Relaxed crystal structures

Rb2NiF6 (P-3m1), relaxed in r2SCAN:
{"group": "P-3m1", "cell": {"a": 5.756, "c": 4.787}, "sites": [["Rb", "2d", "1/3", "2/3", 0.2925], ["Ni", "1a", 0, 0, 0], ["F", "6i", 0.1478, 0.8522, 0.7906]]}

Rb2SiF6 (P-3m1), no spin, relaxed in r2SCAN:
{"group": "P-3m1", "cell": {"a": 5.728, "c": 4.731}, "sites": [["Rb", "2d", "1/3", "2/3", 0.3046], ["Si", "1a", 0, 0, 0], ["F", "6i", 0.1411, 0.8589, 0.7959]]}

Rb2Au7 (P-3m1), relaxed in r2SCAN:
{"group": "P-3m1", "cell": {"a": 5.694, "c": 7.249}, "sites": [["Rb", "2d", "1/3", "2/3", 0.1034], ["Au", "1a", 0, 0, 0], ["Au", "6i", 0.1694, 0.8306, 0.6629]]}

Rb2Au6Pb (P-3m1), relaxed in r2SCAN:
{"group": "P-3m1", "cell": {"a": 6.377, "c": 6.298}, "sites": [["Rb", "2d", "1/3", "2/3", 0.1483], ["Pb", "1a", 0, 0, 0], ["Au", "6i", 0.1855, 0.8145, 0.655]]}

Rb2Ag7 (P-3m1), relaxed in r2SCAN:
{"group": "P-3m1", "cell": {"a": 5.865, "c": 7.125}, "sites": [["Rb", "2d", "1/3", "2/3", 0.1175], ["Ag", "1a", 0, 0, 0], ["Ag", "6i", 0.1698, 0.8302, 0.6568]]}

Rb2Pt6Hg (P-3m1), relaxed in r2SCAN:
{"group": "P-3m1", "cell": {"a": 5.599, "c": 6.874}, "sites": [["Rb", "2d", "1/3", "2/3", 0.1147], ["Hg", "1a", 0, 0, 0], ["Pt", "6i", 0.175, 0.825, 0.6525]]}

Rb2Pt7 (P-3m1), relaxed in r2SCAN:
{"group": "P-3m1", "cell": {"a": 5.515, "c": 6.711}, "sites": [["Rb", "2d", "1/3", "2/3", 0.1004], ["Pt", "1a", 0, 0, 0], ["Pt", "6i", 0.1687, 0.8313, 0.6632]]}
